Relaxed structures: amorphous SiO2/HfO2 with an oxide layer of 50% Ce and 50% La

Each slab has the added oxide between SiO2 below and HfO2 above. Learned potentials melted, quenched and relaxed it. DFT then relaxed only its middle, for up to 12 steps.

A slab (Ce4Hf24La4O110Si24), relaxed in r2SCAN:
166
Lattice="10.5 0 0 0 10.5 0 0 0 29" pbc="T T F"
O 7.008 1.477 5.075
O 7.602 4.289 5.108
O 7.91 9.407 5.16
O 3.692 1.853 5.275
O 8.846 6.849 5.333
O 3.615 4.779 5.376
O 2.352 7.379 5.451
O 5.194 10.15 5.479
O 0.074 8.82 5.684
Si 6.789 10.482 5.719
Si 7.038 2.917 5.845
O 2.514 9.981 5.777
Si 9.007 8.393 5.886
Si 3.836 0.393 6.029
Si 3.943 3.288 6.03
Si 7.943 5.652 5.98
Si 2.973 6.073 6.198
Si 1.629 8.667 6.171
O 6.534 6.389 6.293
O 5.534 3.272 6.386
O 1.665 5.462 6.949
O 8.116 2.613 7.011
O 4.109 6.675 7.204
O 2.869 3.189 7.259
O 8.678 5.124 7.344
O 6.96 10.434 7.34
O 8.649 8.45 7.484
O 3.984 0.674 7.635
O 0.127 3.354 7.563
Si 5.672 6.67 7.624
Si 1.584 4.051 7.727
O 1.655 8.47 7.798
Si 9.042 3.619 7.859
O 6.181 8.06 8.32
Si 7.398 9.168 8.26
O 5.913 5.393 8.592
O 1.512 0.562 8.775
Si 3.166 0.608 9.015
Si 1.583 9.373 9.127
O 8.341 3.676 9.311
O 1.785 4.389 9.311
O 3.155 9.558 9.598
Si 7.023 4.743 9.677
O 7.681 9.658 9.788
O 3.661 1.666 10.126
O 0.378 9.097 10.097
O 7.851 6 10.304
O 6.246 3.777 10.69
Si 1.133 4.678 10.74
O 10.489 5.835 10.718
La 9.836 0.433 10.851
O 5.588 0.243 11.004
O 0.382 3.263 11.214
Si 6.817 9.717 11.266
Si 9.024 6.056 11.44
Si 4.294 1.062 11.517
O 6.244 8.375 11.867
O 2.173 4.953 11.951
O 3.084 0.195 12.185
O 7.969 10.382 12.195
O 8.871 4.622 12.31
O 8.793 7.226 12.482
Si 9.986 3.468 12.569
O 4.753 2.066 12.684
O 9.132 2.147 12.75
Ce 6.605 3.467 12.799
O 6.236 5.452 12.82
O 0.439 10.387 12.769
Si 1.94 0.002 13.302
Si 1.818 5.15 13.547
Ce 6.807 7.245 13.642
O 0.493 3.987 13.793
O 1.14 6.541 13.868
O 4.497 7.472 14.191
O 2.412 9.237 14.206
O 1.98 1.321 14.311
La 8.882 0.499 14.475
O 3.057 4.717 14.489
O 5.907 3.22 14.764
Si 3.67 8.58 15.018
Ce 4.443 1.671 15.119
O 8.79 5.688 15.436
O 7.847 8.622 15.399
O 6.801 0.771 15.455
O 8.709 2.744 15.453
O 6.101 5.978 15.53
O 4.74 9.709 15.513
La 0.3 7.698 15.635
O 0.317 10.329 15.743
Hf 10.017 4.222 15.841
Hf 4.104 5.91 15.777
Si 1.419 1.009 15.891
O 2.957 7.627 16.14
O 0.759 2.387 16.469
O 0.965 5.581 16.511
O 2.833 0.727 16.586
Hf 6.556 9.588 16.647
O 4.81 2.396 16.957
Hf 7.446 6.382 16.997
Ce 7.101 2.527 17.056
O 5.814 7.794 17.387
O 9.338 6.998 17.52
O 4.008 5.159 17.559
O 7.168 4.625 17.833
O 9.687 4.185 17.915
O 6.307 0.623 18.009
O 8.992 1.302 18.061
O 7.792 9.168 18.329
Hf 0.639 5.688 18.482
Hf 0.325 2.216 18.574
O 0.663 8.029 18.661
La 3.871 0.999 18.858
O 1.7 3.926 18.863
O 1.58 0.865 19.069
O 3.804 8.941 19.113
O 7.411 6.728 19.3
Hf 9.129 8.009 19.331
Hf 3.57 4.67 19.44
Hf 5.763 7.974 19.425
O 7.304 2.619 19.519
Hf 7.806 0.524 19.602
Hf 8.307 4.326 19.611
O 2.211 6.297 19.683
Hf 2.202 8.216 19.871
O 4.415 2.966 19.999
O 9.815 6.075 20.042
O 9.82 2.983 20.138
O 4.76 6.333 20.098
O 9.513 9.844 20.128
O 6.087 9.81 20.219
O 8.533 1.045 21.71
O 3.284 1.062 21.711
O 8.534 4.546 21.705
O 3.284 4.556 21.704
O 8.534 8.048 21.708
O 3.283 8.064 21.708
O 0.563 1.055 21.906
O 5.813 1.053 21.904
O 0.563 4.553 21.906
O 5.813 4.553 21.9
O 0.561 8.058 21.908
O 5.813 8.056 21.902
Hf 4.698 2.804 22.189
Hf 9.949 2.802 22.192
Hf 4.701 6.305 22.186
Hf 9.951 6.302 22.191
Hf 4.696 9.805 22.193
Hf 9.947 9.805 22.195
Hf 7.282 1.048 23.295
Hf 2.034 1.058 23.298
Hf 7.286 4.548 23.29
Hf 2.038 4.556 23.293
Hf 7.284 8.049 23.293
Hf 2.035 8.058 23.294
O 0.888 2.807 23.722
O 3.331 2.811 23.666
O 6.137 2.801 23.717
O 8.578 2.797 23.663
O 0.893 6.307 23.717
O 3.334 6.308 23.658
O 6.14 6.302 23.714
O 8.583 6.293 23.663
O 0.886 9.81 23.724
O 3.329 9.809 23.668
O 6.136 9.801 23.721
O 8.578 9.793 23.669

A slab (Ce4Hf24La4O110Si24), relaxed in r2SCAN:
166
Lattice="10.5 0 0 0 10.5 0 0 0 30" pbc="T T F"
O 9.705 2.914 5.547
O 0.666 5.363 5.465
O 2.442 7.147 5.835
O 4.953 0.424 5.906
O 10.183 0.298 5.974
O 7.594 1.298 5.985
O 0.193 8.203 6.071
O 2.316 9.972 6.072
Si 9.18 1.547 6.324
Si 10.303 4.247 6.28
O 4.221 5.457 6.313
Si 0.956 6.766 6.288
O 5.508 2.968 6.441
O 4.506 8.368 6.533
Si 0.749 9.684 6.537
Si 6.073 1.426 6.588
O 6.653 5.391 6.578
Si 3.874 9.891 6.608
O 9.153 5.271 6.739
Si 3.725 6.947 6.771
Si 5.353 4.503 6.958
O 0.578 3.699 7.602
Si 7.882 5.614 7.584
O 9.308 1.839 7.922
O 0.909 6.389 7.888
O 6.154 0.969 8.153
O 7.91 7.113 8.234
O 0.769 9.697 8.17
O 3.804 10.355 8.172
O 3.369 6.848 8.367
O 5.13 4.514 8.579
Si 10.492 2.656 8.697
O 7.689 4.542 8.805
O 2.495 4.578 8.919
Si 4.909 0.551 9.122
O 1.204 1.643 9.075
Si 2.011 6.292 9.073
O 4.13 2.156 9.35
Si 0.923 0.107 9.531
Si 3.747 3.736 9.496
O 7.033 8.744 9.724
Si 7.613 7.247 9.844
Si 6.494 4.579 9.886
O 9.96 3.453 9.99
O 6.468 6.148 10.279
O 2.179 10.159 10.42
O 10.094 0.138 10.482
O 5.305 10.486 10.523
O 1.975 6.432 10.664
O 6.313 3.368 10.845
O 8.795 7.186 10.943
O 3.868 4.424 10.974
Si 6.613 9.62 10.964
O 7.66 0.255 11.32
Si 9.665 3.61 11.589
Si 3.168 5.751 11.666
Si 9.202 0.578 11.774
O 4.294 6.891 11.769
Si 2.625 0.076 11.938
O 8.631 4.827 11.959
O 3.714 1.272 12.078
O 9.059 2.167 12.061
O 6.054 8.709 12.125
O 0.509 3.846 12.408
Si 8.868 6.432 12.47
O 3.368 9.234 12.469
Si 4.576 8.208 12.633
Ce 5.645 1.837 12.668
O 1.445 0.532 12.884
O 2.703 5.392 13.132
O 9.445 10.226 13.105
O 10.339 6.43 13.155
O 7.795 7.119 13.43
O 6.441 0.239 13.876
Hf 0.976 4.938 13.968
O 4.901 8.078 14.184
O 4.739 2.345 14.408
Si 9.632 10.345 14.742
Hf 6.928 8.586 14.76
La 2.378 1.234 14.881
O 0.997 3.13 15.006
O 8.848 9.02 15.267
O 9.013 1.225 15.361
O 0.589 10.101 15.428
O 2.359 7.1 15.65
O 10.239 5.276 15.671
O 7.546 3.608 15.774
La 6.328 1.537 15.95
O 6.347 7.175 16.045
Ce 9.529 3.262 16.18
La 0.25 7.565 16.177
Ce 4.138 8.051 16.292
O 6.276 9.775 16.4
O 3.315 10.169 16.394
La 6.66 5.38 17.52
O 1.385 1.192 18.028
O 8.021 1.271 18.017
O 4.391 6.509 17.952
O 8.845 6.565 18.031
O 4.928 1.137 18.095
O 1.361 9.035 18.123
O 4.603 3.876 18.153
O 8.725 3.869 18.196
O 1.287 6.412 18.237
O 1.275 3.889 18.264
O 8.248 9.151 18.311
Ce 10.01 10.467 18.276
O 4.741 9.057 18.407
Hf 3.067 10.45 18.448
Hf 3.01 5.115 18.635
Hf 6.51 10.267 18.605
Hf 10.18 5.235 18.828
O 6.589 6.631 19.586
Hf 1.324 2.48 19.749
Hf 4.879 2.548 19.704
O 10.016 1.412 19.834
Hf 8.195 2.54 19.759
Hf 4.831 7.614 19.813
Hf 8.35 7.704 19.755
Hf 1.352 7.819 19.812
O 3.099 1.393 19.901
O 6.547 1.267 20.043
O 6.588 3.796 20.148
O 3.069 6.542 20.101
O 3.036 3.871 20.242
O 2.982 9.148 20.194
O 10.116 9.122 20.154
O 10.109 3.853 20.314
O 10.099 6.601 20.263
O 6.546 9.051 20.258
O 1.314 2.703 21.905
O 4.817 2.701 21.9
O 8.315 2.705 21.899
O 1.322 7.954 21.886
O 4.817 7.952 21.897
O 8.316 7.954 21.89
O 1.322 5.229 22.089
O 4.819 5.228 22.09
O 8.32 5.232 22.088
O 1.32 10.483 22.083
O 4.821 10.48 22.096
O 8.318 10.482 22.09
Hf 3.07 4.113 22.383
Hf 6.569 4.115 22.379
Hf 10.068 4.117 22.384
Hf 3.069 9.366 22.375
Hf 6.57 9.366 22.381
Hf 10.069 9.369 22.369
Hf 1.318 1.448 23.485
Hf 4.82 1.452 23.485
Hf 8.319 1.453 23.483
Hf 1.322 6.705 23.473
Hf 4.821 6.699 23.48
Hf 8.32 6.704 23.475
O 10.07 8 23.84
O 3.066 0.303 23.904
O 6.572 0.303 23.911
O 10.071 0.305 23.901
O 3.069 2.745 23.859
O 6.567 2.746 23.854
O 10.062 2.749 23.861
O 3.072 5.555 23.905
O 6.57 5.553 23.903
O 10.071 5.56 23.903
O 3.064 7.997 23.85
O 6.573 7.995 23.853

A slab (Ce4Hf24La4O110Si24), relaxed in r2SCAN:
166
Lattice="10.5 0 0 0 10.5 0 0 0 30" pbc="T T F"
O 9.567 7.525 5.324
O 6.724 8.22 5.303
O 1.742 6.793 5.78
O 4.538 7.1 5.824
Si 8.147 7.855 6.092
Si 5.357 8.448 6.241
Si 0.199 6.823 6.302
O 7.968 3.675 6.473
O 10.166 5.298 6.552
Si 3.17 6.574 6.552
O 4.016 9.436 6.583
O 6.979 1.038 6.765
O 5.403 3.307 6.753
O 3.407 5.007 6.804
O 7.877 6.436 6.937
O 8.493 9.266 6.874
Si 6.842 2.643 7.101
Si 8.683 5.002 7.158
O 6.141 8.973 7.598
Si 7.304 10.127 7.586
Si 4.506 4.257 7.719
O 0.11 7.643 7.704
O 3.148 7.397 7.957
Si 3.329 9.028 8.031
O 1.824 9.548 8.281
O 5.345 5.358 8.633
O 6.963 2.756 8.71
O 3.683 3.305 8.73
O 8.854 4.557 8.731
Si 0.592 8.653 8.868
O 7.638 0.006 9.112
O 4.172 9.455 9.347
O 9.391 1.949 9.358
O 10.077 9.801 9.351
Si 8.344 3.212 9.538
Si 4.758 5.917 10.114
O 1.026 7.737 10.103
O 3.156 6.134 10.16
Si 9.861 0.658 10.258
Ce 5.027 2.846 10.543
O 5.796 0.538 10.589
O 5.526 7.22 10.598
O 3.263 0.975 10.718
Si 4.343 10.251 10.7
Si 7.28 10.297 10.684
Si 1.819 6.608 10.918
O 7.712 3.365 10.996
O 0.69 0.922 11.166
O 5.057 4.758 11.212
O 0.873 5.3 11.163
O 8.621 0.449 11.321
O 7.009 8.964 11.502
Si 2.075 1.477 11.769
O 2.145 3.106 11.789
O 4.417 9.239 11.912
Si 5.66 8.117 11.968
Si 1.052 4.222 12.368
O 2.15 7.26 12.363
O 5.021 2.028 12.509
O 10.287 3.412 12.89
O 2.618 0.975 13.213
Ce 8.07 3.449 13.333
O 5.646 7.457 13.374
O 10.288 7.018 13.531
O 1.636 5.083 13.672
Si 1.378 6.757 13.706
Si 4.19 1.409 13.793
O 8.159 5.517 13.964
O 7.975 1.901 14.421
Si 8.978 6.825 14.512
O 4.78 0.162 14.617
O 3.979 2.668 14.755
O 8.184 8.193 14.776
O 1.904 7.47 15.031
O 0.496 0.776 15.517
La 1.747 2.88 15.581
La 5.517 8.201 15.61
O 9.556 6.302 15.99
La 8.813 10.271 16.069
Ce 2.015 9.958 16.169
O 6.239 6.002 16.573
O 2.803 1.302 16.71
La 5.123 1.56 16.81
O 3.75 6.525 16.763
O 0.884 4.472 16.987
O 6.979 9.259 17.047
O 4.123 3.989 17.117
Ce 1.526 6.445 17.082
O 3.819 9.302 17.094
O 0.267 8.886 17.151
O 7.502 1.396 17.267
Si 4.849 5.438 17.26
Hf 8.177 5.831 17.356
O 7.557 3.943 17.549
Si 7.976 2.571 18.257
O 9.59 2.408 18.52
O 8.264 7.379 18.604
O 9.455 5.255 18.846
O 2.055 7.824 18.839
O 5.22 2.533 18.925
O 5.137 5.396 18.883
O 2.083 2.695 19.019
O 2.063 5.252 19.05
O 5.464 7.933 18.977
O 9.053 10.133 19.014
O 1.993 10.378 18.987
O 5.451 10.461 18.993
Hf 7.129 9.126 19.131
Hf 3.804 9.107 19.225
Hf 0.372 9.157 19.195
Hf 0.398 3.852 19.306
Hf 3.762 3.816 19.397
O 7.514 2.268 19.84
Hf 9.12 1.117 20.506
Hf 2.059 1.287 20.542
Hf 5.529 1.298 20.491
Hf 8.841 6.432 20.501
O 0.118 7.612 20.454
Hf 2.011 6.557 20.582
Hf 5.552 6.571 20.551
O 0.247 2.389 20.771
O 3.719 7.688 20.755
O 7.264 7.795 20.791
O 7.268 0.004 20.949
O 3.762 2.422 20.924
O 7.227 5.236 20.946
O 3.774 10.404 20.918
O 0.312 5.099 20.995
O 3.763 5.148 21.01
O 0.311 10.359 20.954
O 2.01 1.053 22.644
O 5.522 1.055 22.641
O 9.015 1.06 22.641
O 2.018 6.303 22.636
O 5.513 6.305 22.638
O 9.014 6.308 22.636
O 2.016 3.773 22.832
O 5.515 3.776 22.828
O 9.015 3.781 22.836
O 2.013 9.026 22.833
O 5.514 9.027 22.838
O 9.014 9.031 22.832
Hf 0.266 4.892 23.119
Hf 3.765 4.892 23.119
Hf 7.264 4.894 23.119
Hf 0.264 10.146 23.125
Hf 3.764 10.14 23.124
Hf 7.264 10.146 23.126
Hf 2.014 2.307 24.227
Hf 5.515 2.308 24.223
Hf 9.014 2.308 24.227
Hf 2.013 7.553 24.222
Hf 5.513 7.555 24.225
Hf 9.013 7.558 24.221
O 0.262 1.012 24.602
O 3.766 1.011 24.593
O 7.268 1.013 24.601
O 3.765 3.453 24.649
O 7.262 3.456 24.648
O 0.266 6.262 24.59
O 3.764 6.259 24.594
O 7.263 6.262 24.593
O 0.262 8.703 24.649
O 0.265 3.455 24.65
O 3.761 8.702 24.652
O 7.264 8.704 24.651

A slab (Ce4Hf24La4O110Si24), relaxed in r2SCAN:
166
Lattice="10.5 0 0 0 10.5 0 0 0 30" pbc="T T F"
O 8.241 4.316 5.398
O 5.349 4.508 5.531
O 0.232 5.026 5.518
O 10.277 2.437 5.92
O 2.716 5.594 5.931
O 0.695 7.567 5.988
Si 9.689 3.949 6.104
Si 6.854 4.629 6.213
O 0.072 10.287 6.166
Si 1.188 6.043 6.335
O 2.595 9.152 6.347
O 8.18 1.117 6.36
Si 3.985 4.705 6.457
O 5.634 1.477 6.58
Si 9.772 1.103 6.718
O 3.477 3.138 6.695
O 6.851 6.189 6.723
Si 0.996 9.025 6.655
O 5.046 8.304 7.159
Si 7.044 1.832 7.275
Si 4.295 1.884 7.392
O 6.988 3.467 7.364
Si 3.743 9.258 7.496
O 3.729 0.395 7.71
O 9.613 4.097 7.731
O 4.532 5.652 7.707
Si 5.669 6.847 7.662
O 0.929 5.877 7.946
O 0.747 9.041 8.265
O 9.845 1.242 8.37
O 7.288 1.22 8.771
O 4.702 2.615 8.777
Si 10.188 5.199 8.769
O 3.22 8.6 8.889
O 8.946 6.193 9.054
O 6.398 7.083 9.087
Si 8.748 1.184 9.555
Si 1.611 8.966 9.646
Si 7.719 6.617 9.994
O 0.15 4.487 10.112
O 4.983 0.424 10.265
Si 4.668 1.986 10.299
O 9.076 10.33 10.371
O 8.976 2.446 10.547
O 0.362 8.18 10.456
O 8.128 8.019 10.653
O 3.122 2.199 10.784
O 1.907 10.09 10.786
Ce 5.201 8.854 10.866
Si 9.466 8.884 10.979
O 5.571 2.971 11.194
Si 10.066 3.444 11.213
O 7.528 5.493 11.175
O 5.144 6.655 11.235
O 2.775 4.672 11.728
O 0.842 2.688 11.816
Si 2.413 3.092 11.895
Ce 5.115 4.883 12.056
O 3.431 8.563 12.099
O 9.461 4.305 12.436
O 6.22 9.438 12.374
Si 2.422 9.762 12.38
O 9.511 8.947 12.593
Si 8.171 5.237 12.73
O 3.005 0.559 13.126
O 0.579 6.821 13.214
O 7.047 4.216 13.447
O 2.881 2.977 13.475
O 1.335 9.293 13.478
O 8.264 6.555 13.575
Si 0.099 8.282 13.676
Ce 2.178 5.605 13.872
O 4.391 5.794 13.982
La 7.471 8.943 14.147
Si 2.591 1.573 14.373
O 7.68 0.56 14.631
O 0.994 1.554 14.718
Si 7.206 4.032 15.119
O 9.962 8.353 15.143
O 8.824 4.134 15.323
O 1.226 4.295 15.29
O 3.458 1.447 15.688
O 6.614 2.67 15.747
Hf 10.331 2.821 15.73
O 6.611 5.369 15.756
O 2.493 6.53 15.787
Hf 4.788 6.359 16.006
Si 7.4 1.217 16.051
O 6.987 8.123 16.265
La 8.787 6.566 16.386
O 4.252 8.334 16.36
O 8.908 1.598 16.616
O 4.061 4.734 16.796
O 6.372 0.354 17.005
Hf 1.958 4.892 17.19
La 2.075 8.521 17.274
O 0.417 3.342 17.507
O 0.302 5.971 17.598
Hf 5.72 8.845 17.699
La 4.402 1.74 17.815
O 5.489 6.699 17.971
O 2.875 6.418 18.507
O 3.969 9.872 18.546
O 2.902 3.634 18.613
O 8.46 6.277 18.648
O 1.449 0.399 18.681
O 5.653 3.401 18.746
O 8.647 10.223 18.761
Ce 9.912 1.333 18.856
O 8.438 3.285 18.865
Hf 4.67 5.115 18.979
Hf 9.823 4.764 19.207
O 1.398 8.478 19.524
O 6.43 8.57 19.581
O 6.197 1.252 20.055
O 0.32 2.882 20.059
Hf 2.665 10.132 20.134
Hf 7.055 3.093 20.26
O 6.187 5.229 20.349
O 0.979 5.263 20.264
Hf 7.498 6.815 20.32
Hf 2.202 6.874 20.38
Hf 7.493 10.209 20.381
Hf 2.139 3.388 20.45
O 3.175 1.564 20.702
O 8.654 1.446 20.837
O 3.506 5.061 20.788
O 8.758 5.111 20.879
O 3.526 8.418 20.9
O 8.603 8.453 20.931
O 2.248 3.264 22.493
O 7.497 3.258 22.494
O 2.246 6.759 22.493
O 7.496 6.762 22.493
O 2.245 10.258 22.492
O 7.496 10.26 22.494
O 4.775 3.259 22.691
O 10.027 3.259 22.689
O 4.775 6.761 22.688
O 10.025 6.755 22.69
O 4.776 10.26 22.69
O 10.023 10.258 22.69
Hf 3.664 1.509 22.974
Hf 8.912 1.509 22.976
Hf 3.661 5.01 22.976
Hf 8.912 5.007 22.976
Hf 3.661 8.51 22.975
Hf 8.911 8.506 22.975
Hf 0.999 3.258 24.079
Hf 6.249 3.259 24.08
Hf 0.999 6.756 24.079
Hf 6.247 6.76 24.078
Hf 0.998 10.257 24.077
Hf 6.25 10.259 24.081
O 2.296 1.51 24.445
O 7.543 5.01 24.448
O 2.296 8.509 24.45
O 5.104 1.509 24.505
O 7.546 1.512 24.451
O 10.354 1.509 24.502
O 2.295 5.012 24.452
O 5.102 5.011 24.503
O 10.352 5.007 24.506
O 5.104 8.512 24.502
O 7.547 8.509 24.452
O 10.355 8.507 24.5

A slab (Ce4Hf24La4O110Si24), relaxed in r2SCAN:
166
Lattice="10.5 0 0 0 10.5 0 0 0 30" pbc="T T F"
O 6.974 1.133 5.449
O 4.211 0.313 5.629
O 9.504 0.503 5.639
O 8.792 3.213 5.639
O 1.548 0.157 5.673
Si 8.408 1.641 6.037
O 10.424 8.464 6.167
Si 5.689 0.572 6.299
Si 2.854 0.858 6.345
O 9.564 5.928 6.287
Si 0.152 10.073 6.332
O 3.076 2.492 6.42
Si 8.686 4.574 6.584
O 7.142 5.053 6.565
O 6.045 9.573 6.794
Si 9.586 7.378 7.064
O 4.683 4.481 7.182
O 8.088 7.968 7.163
O 5.433 1.809 7.336
Si 4.251 2.934 7.482
Si 5.97 5.375 7.629
O 8.391 1.663 7.672
O 5.741 6.997 7.708
Si 6.633 8.383 7.706
O 2.651 0.529 7.955
O 0.504 2.255 8.01
O 0.215 10.229 7.968
O 9.149 4.119 8.078
Si 9.465 2.589 8.474
Si 1.196 0.878 8.589
O 10.138 7.206 8.597
O 3.826 2.789 9.021
O 6.43 4.784 9.065
O 6.766 9.087 9.149
O 1.557 8.155 9.895
O 4.233 8.833 9.893
O 9.449 2.107 10.044
Si 0.374 7.032 9.985
O 1.395 1.197 10.141
O 1.078 5.522 10.158
Si 5.756 9.195 10.389
Si 4.087 2.88 10.62
Si 2.99 8.114 10.633
Si 6.509 4.576 10.68
O 3.364 6.54 10.819
O 5.632 3.233 10.885
O 5.764 0.152 11.069
Si 0.185 1.777 11.088
O 8.045 4.43 11.145
O 3.06 3.982 11.239
Si 2.301 5.406 11.259
O 9.902 7.004 11.279
O 6.292 8.191 11.501
O 5.81 5.673 11.645
O 3.826 1.674 11.719
O 0.379 3.137 11.949
O 2.731 8.751 12.079
O 0.292 0.544 12.151
Ce 9.692 5.069 12.264
Si 5.037 0.763 12.38
Si 5.969 7.016 12.541
O 1.623 5.567 12.723
O 8.596 1.062 13.109
O 6.037 1.635 13.269
O 4.615 7.427 13.342
Si 3.614 8.713 13.442
O 4.41 10.154 13.401
O 7.241 6.932 13.514
Si 10.055 0.53 13.585
La 2.241 3.106 13.887
Si 7.381 1.336 14.158
O 8.956 5.31 14.366
O 10.172 9.645 14.43
O 0.184 1.598 14.687
O 2.613 8.682 14.674
Si 7.497 6.009 14.869
La 0.9 7.012 14.915
O 7.687 2.658 15.02
O 7.296 10.496 15.031
O 6.217 5.078 15.061
O 0.882 4.396 15.171
O 3.658 2.313 15.276
O 7.818 6.961 16.139
La 3.47 0.09 16.247
Ce 9.757 3.459 16.184
O 4.99 8.804 16.22
Hf 10.021 10.434 16.358
La 5.918 3.347 16.49
O 1.47 6.824 16.847
Ce 6.802 9.249 16.761
O 8.864 1.387 17.016
O 8.246 4.418 17.037
O 8.994 9.03 17.133
O 1.211 0.404 17.236
O 5.402 0.93 17.215
Ce 8.519 6.324 18.314
O 10.426 5.109 18.415
O 6.365 5.154 18.574
O 10.391 2.567 18.745
O 3.348 5.165 18.682
O 6.526 7.775 18.722
O 6.707 2.568 18.822
Hf 1.581 6.454 18.835
O 3.3 7.721 18.846
O 3.329 10.463 18.755
O 3.269 2.407 18.903
O 10.366 7.615 18.91
Hf 8.534 1.454 19.019
Hf 1.524 1.159 19.182
Hf 5.027 1.166 19.209
Hf 4.897 6.408 19.19
O 7.113 10.481 19.178
O 9.929 0.095 19.439
Hf 10.302 3.959 20.243
O 8.492 5.046 20.219
Hf 3.229 3.873 20.325
Hf 6.71 3.963 20.317
Hf 3.273 9.087 20.33
O 1.504 5.041 20.441
Hf 6.673 8.942 20.385
Hf 10.393 8.91 20.395
O 1.589 10.222 20.569
O 5.021 10.207 20.608
O 4.967 5.059 20.697
O 1.488 2.519 20.808
O 5.048 2.532 20.81
O 8.536 2.53 20.773
O 1.593 7.718 20.798
O 5.016 7.703 20.833
O 8.502 8.105 20.794
O 3.269 3.701 22.482
O 6.78 3.699 22.485
O 10.276 3.701 22.485
O 3.272 8.949 22.477
O 6.78 8.949 22.479
O 10.275 8.95 22.478
O 3.271 1.172 22.677
O 6.777 1.171 22.674
O 10.273 1.173 22.679
O 3.275 6.421 22.677
O 6.773 6.42 22.673
O 10.272 6.42 22.677
Hf 1.522 2.288 22.968
Hf 5.024 2.286 22.961
Hf 8.525 2.29 22.966
Hf 1.522 7.535 22.959
Hf 5.025 7.536 22.962
Hf 8.524 7.537 22.96
Hf 3.272 4.949 24.069
Hf 6.773 4.952 24.068
Hf 10.273 4.95 24.07
Hf 3.272 10.197 24.064
Hf 6.775 10.201 24.064
Hf 10.273 10.197 24.065
O 1.525 3.654 24.444
O 5.02 3.655 24.432
O 8.528 3.655 24.443
O 1.526 8.9 24.434
O 5.024 8.904 24.432
O 8.527 8.904 24.435
O 1.522 0.843 24.494
O 5.024 0.845 24.486
O 8.523 0.847 24.493
O 1.522 6.097 24.491
O 5.025 6.097 24.494
O 8.519 6.098 24.491
